Relaxed structures from a DFT study of Si2Cl6 adsorbed on hydroxylated monoclinic ZrO2(-111), with 4.5 bridging OH per nm²

They can include metastable forms and reference structures, such as a clean host or a free molecule. Learned potentials proposed many of the starting structures, and made any amorphous part.

A slab (Cl6H12O78Si2Zr36), relaxed in r2SCAN+rVV10 with the first 45 atoms held:
134
Lattice="11.9703 0 0 -4.9808 11.1149 0 0 0 31" pbc="T T F"
H 0.136 2.003 5.001
H 6.455 5.707 5.001
H 0.808 9.414 5
H 7.439 2.711 5.131
H 1.79 6.416 5.131
H -3.862 10.115 5.135
O -0.314 2.757 5.399
O 6.005 6.461 5.4
O 0.357 10.167 5.4
O 7.946 3.331 5.665
O 2.297 7.037 5.664
O -3.355 10.739 5.665
O 10.665 0.424 6.316
O 5.014 4.129 6.315
O -0.636 7.834 6.316
O 4.149 0.677 6.63
O 8.146 0.699 6.563
Zr 9.684 2.355 6.648
O -1.501 4.382 6.631
O 2.496 4.404 6.561
Zr 4.033 6.059 6.648
O -3.155 8.109 6.562
O 4.819 8.087 6.63
Zr -1.617 9.764 6.647
Zr 3.741 2.632 7.046
Zr -1.91 6.337 7.046
Zr 4.411 10.042 7.046
Zr 6.226 0.108 7.101
Zr 0.575 3.813 7.1
Zr 6.894 7.518 7.101
O 1.75 2.014 7.175
O 8.07 5.719 7.178
O 2.42 9.424 7.178
Zr 0.501 0.4 7.405
Zr 6.821 4.106 7.405
Zr 1.17 7.811 7.405
O 5.89 2.14 7.743
O 0.24 5.845 7.743
O 6.559 9.55 7.743
O -0.659 2.231 8.026
O 5.661 5.936 8.027
O 0.011 9.641 8.027
O 8.57 3.07 8.241
O 2.919 6.775 8.241
O -2.731 10.48 8.24
O 3.804 3.021 8.998
O -1.844 6.737 8.969
O 4.463 10.418 8.987
O 6.684 0.185 9.327
O 1.044 3.899 9.316
O 7.337 7.61 9.303
O 0.248 0.326 9.544
O 6.553 4.017 9.543
O 0.922 7.724 9.55
Zr -0.09 5.732 9.835
Zr 6.227 9.449 9.841
Zr 5.552 2.034 9.87
O 4.246 0.467 10.008
O -1.407 4.168 9.985
O 4.91 7.876 10.048
Zr -0.28 2.347 10.163
Zr 8.618 3.555 10.247
Zr 6.044 6.04 10.158
Zr 0.395 9.742 10.184
Zr 2.972 7.254 10.286
Zr -2.678 10.977 10.257
O 9.741 1.725 10.41
O 4.097 5.438 10.443
O -1.55 9.143 10.424
Zr -2.88 7.58 10.549
Zr 8.419 0.161 10.585
Zr 2.796 3.857 10.599
O 8.102 5.589 10.837
O 1.79 1.893 10.901
O 2.469 9.259 10.92
O 7.301 1.995 11.105
O 1.651 5.686 11.105
O -4 9.413 11.086
O -1.157 6.564 11.396
O 5.208 10.309 11.432
O 4.549 2.892 11.497
O -0.215 2.858 12.171
O 6.099 6.515 12.19
O 0.468 10.297 12.19
O 8.974 3.656 12.37
O -2.31 11.054 12.378
O 3.36 7.303 12.553
O -3.195 7.476 12.645
O 8.084 0.053 12.684
O 2.538 3.836 12.728
Zr 1.497 1.794 13.031
Zr 7.881 5.468 12.986
O 0.879 7.6 13.019
Zr 2.193 9.193 13.064
O 0.273 0.198 13.235
O 6.546 3.905 13.221
Zr 7.736 2.095 13.316
Zr 1.976 5.791 13.297
Zr -1.097 6.984 13.327
Zr -3.491 9.517 13.302
Zr 5.25 10.729 13.36
Zr 4.602 3.249 13.487
O 9.818 1.547 13.743
O 0.116 5.195 13.707
O 5.799 1.523 13.807
Zr -1.371 3.554 13.772
Zr 5.172 7.424 13.774
O -1.462 8.937 13.78
O 6.516 8.967 13.762
Zr -0.676 10.964 13.77
O 3.316 1.739 14.056
O -2.321 5.463 14.085
O 4.019 9.205 14.117
O 3.943 5.326 14.385
O 6.925 6.388 14.604
O 0.326 2.571 14.703
O 1.049 10.001 14.722
O 8.622 3.143 14.991
O -2.639 10.562 15.011
H 0.869 3.092 15.323
H 1.907 0.185 15.454
H 8.148 3.826 15.479
H 6.843 6.023 15.491
H 1.015 9.427 15.495
Cl 1.878 6.931 15.7
O 4.804 7.003 15.899
Si 3.924 5.49 16.104
Cl 5.631 4.108 16.334
Cl 2.514 3.754 16.368
H 4.644 7.668 16.588
Si 3.519 5.952 18.409
Cl 4.078 7.943 18.751
Cl 1.58 5.827 19.037
Cl 4.639 4.807 19.677
